Relaxed surfaces of NbHf3As4Si4 (C2/m)

Miller indices refer to the conventional cell with roughly a = 10.1 Å, b = 10.1 Å, c = 8.2 Å, beta = 90.0°. A slab's termination, or an adsorbate's site, needn't be the most stable one. Unless it was free, the lattice is the bulk crystal's, which may come from another functional.

A (001) slab (16 As, 12 Hf, 4 Nb and 16 Si atoms), relaxed in RPBE:
48
Lattice="7.1999 0 0 0.0047 7.1999 0 0 0 29.7053" pbc="T T F"
As 0.95 0.95 7.619
As 4.452 0.947 7.646
As 0.95 4.451 7.646
As 4.453 4.45 7.63
Hf 6.3 2.698 8.559
Hf 2.702 6.299 8.559
Hf 6.304 6.3 8.568
Nb 2.703 2.701 8.711
Si 6.303 0.9 10.74
Si 0.905 6.303 10.74
Si 2.698 0.905 10.755
Si 0.907 2.697 10.755
Si 4.497 2.705 10.765
Si 2.708 4.495 10.765
Si 6.294 4.5 10.751
Si 4.504 6.291 10.751
Nb 4.504 4.501 12.831
Hf 0.895 0.894 12.886
Hf 4.507 0.896 12.885
Hf 0.899 4.506 12.885
As 6.27 2.733 13.902
As 2.737 6.268 13.902
As 6.275 6.271 13.92
As 2.729 2.727 13.971
As 4.48 4.477 15.734
As 0.935 0.934 15.785
As 4.472 0.937 15.803
As 0.94 4.472 15.803
Hf 6.31 2.699 16.821
Hf 2.703 6.309 16.821
Hf 6.315 6.311 16.82
Nb 2.705 2.704 16.875
Si 4.501 2.709 18.941
Si 2.712 4.499 18.941
Si 2.705 0.914 18.954
Si 6.305 0.902 18.965
Si 0.916 2.705 18.954
Si 6.303 4.507 18.951
Si 0.906 6.304 18.965
Si 4.512 6.3 18.951
Nb 4.507 4.504 20.994
Hf 0.906 0.905 21.137
Hf 4.508 0.906 21.146
Hf 0.909 4.507 21.146
As 2.756 2.754 22.075
As 6.26 2.754 22.059
As 2.758 6.258 22.059
As 6.259 6.255 22.087

A (001) slab with H added as an adsorbate (16 As, 1 H, 12 Hf, 4 Nb and 16 Si atoms), relaxed in RPBE with the first 24 atoms held:
49
Lattice="7.1999 0 0 0.0047 7.1999 0 0 0 29.7053" pbc="T T F"
As 0.95 0.95 6.369
As 4.452 0.947 6.396
As 0.95 4.451 6.396
As 4.453 4.45 6.38
Hf 6.3 2.698 7.309
Hf 2.702 6.299 7.309
Hf 6.304 6.3 7.318
Nb 2.703 2.701 7.461
Si 2.698 0.905 9.505
Si 6.303 0.9 9.49
Si 0.907 2.697 9.505
Si 4.497 2.705 9.515
Si 2.708 4.495 9.515
Si 6.294 4.5 9.501
Si 0.905 6.303 9.49
Si 4.504 6.291 9.501
Hf 0.895 0.894 11.636
Hf 4.507 0.896 11.635
Hf 0.899 4.506 11.635
Nb 4.504 4.501 11.581
As 2.729 2.727 12.721
As 6.27 2.733 12.652
As 2.737 6.268 12.652
As 6.275 6.271 12.67
As 0.933 0.933 14.537
As 4.479 4.477 14.485
As 4.472 0.934 14.554
As 0.937 4.471 14.554
Nb 2.705 2.703 15.618
Hf 6.31 2.696 15.577
Hf 2.7 6.308 15.577
Hf 6.312 6.308 15.565
Si 2.703 0.92 17.702
Si 6.305 0.887 17.722
Si 0.922 2.703 17.702
Si 4.495 2.707 17.696
Si 2.71 4.493 17.696
Si 6.298 4.512 17.706
Si 0.891 6.304 17.722
Si 4.516 6.295 17.706
Nb 4.485 4.482 19.758
Hf 0.933 0.932 19.885
Hf 4.485 0.933 19.886
Hf 0.936 4.484 19.886
As 6.262 2.763 20.801
As 2.767 6.26 20.801
As 2.755 2.753 20.938
As 6.27 6.266 20.889
H 6.176 6.172 22.411

A (001) slab with OH added as an adsorbate (16 As, 1 H, 12 Hf, 4 Nb, 1 O and 16 Si atoms), relaxed in RPBE with the first 24 atoms held:
50
Lattice="7.1999 0 0 0.0047 7.1999 0 0 0 29.7053" pbc="T T F"
As 0.95 0.95 6.369
As 4.452 0.947 6.396
As 0.95 4.451 6.396
As 4.453 4.45 6.38
Hf 6.3 2.698 7.309
Hf 2.702 6.299 7.309
Hf 6.304 6.3 7.318
Nb 2.703 2.701 7.461
Si 2.698 0.905 9.505
Si 6.303 0.9 9.49
Si 0.907 2.697 9.505
Si 4.497 2.705 9.515
Si 2.708 4.495 9.515
Si 6.294 4.5 9.501
Si 0.905 6.303 9.49
Si 4.504 6.291 9.501
Hf 0.895 0.894 11.636
Hf 4.507 0.896 11.635
Hf 0.899 4.506 11.635
Nb 4.504 4.501 11.581
As 2.729 2.727 12.721
As 6.27 2.733 12.652
As 2.737 6.268 12.652
As 6.275 6.271 12.67
As 0.931 0.931 14.54
As 4.477 4.475 14.486
As 4.469 0.933 14.556
As 0.935 4.469 14.557
Nb 2.703 2.7 15.621
Hf 6.307 2.694 15.576
Hf 2.698 6.306 15.577
Hf 6.31 6.307 15.566
Si 2.702 0.917 17.704
Si 6.303 0.885 17.726
Si 0.919 2.7 17.703
Si 4.494 2.705 17.698
Si 2.709 4.493 17.696
Si 6.298 4.511 17.707
Si 0.889 6.303 17.723
Si 4.515 6.296 17.706
Nb 4.483 4.481 19.755
Hf 0.934 0.938 19.893
Hf 4.48 0.938 19.887
Hf 0.935 4.474 19.88
As 6.258 2.763 20.824
As 2.762 6.256 20.785
As 6.268 6.26 20.81
As 2.756 2.757 20.97
O 6.179 6.279 22.665
H 6.259 5.358 22.975

A (001) slab with OH added as an adsorbate (16 As, 1 H, 12 Hf, 4 Nb, 1 O and 16 Si atoms), relaxed in RPBE with the first 24 atoms held:
50
Lattice="7.1999 0 0 0.0047 7.1999 0 0 0 29.7053" pbc="T T F"
As 0.95 0.95 6.369
As 4.452 0.947 6.396
As 0.95 4.451 6.396
As 4.453 4.45 6.38
Hf 6.3 2.698 7.309
Hf 2.702 6.299 7.309
Hf 6.304 6.3 7.318
Nb 2.703 2.701 7.461
Si 2.698 0.905 9.505
Si 6.303 0.9 9.49
Si 0.907 2.697 9.505
Si 4.497 2.705 9.515
Si 2.708 4.495 9.515
Si 6.294 4.5 9.501
Si 0.905 6.303 9.49
Si 4.504 6.291 9.501
Hf 0.895 0.894 11.636
Hf 4.507 0.896 11.635
Hf 0.899 4.506 11.635
Nb 4.504 4.501 11.581
As 2.729 2.727 12.721
As 6.27 2.733 12.652
As 2.737 6.268 12.652
As 6.275 6.271 12.67
As 0.937 0.935 14.536
As 4.482 4.479 14.5
As 4.476 0.937 14.557
As 0.941 4.474 14.556
Nb 2.699 2.697 15.623
Hf 6.322 2.691 15.571
Hf 2.695 6.318 15.572
Hf 6.326 6.321 15.571
Si 2.699 0.914 17.725
Si 6.321 0.904 17.746
Si 0.918 2.69 17.726
Si 4.504 2.704 17.658
Si 2.704 4.5 17.66
Si 6.313 4.508 17.675
Si 4.514 6.303 17.674
Si 0.909 6.327 17.75
Nb 4.507 4.5 19.664
Hf 4.52 0.884 19.888
Hf 0.89 4.516 19.889
Hf 0.882 0.878 20.25
As 2.802 2.797 20.691
As 6.19 2.806 20.778
As 2.815 6.184 20.776
As 6.178 6.171 20.897
O 0.959 0.952 22.252
H 0.439 0.435 22.883
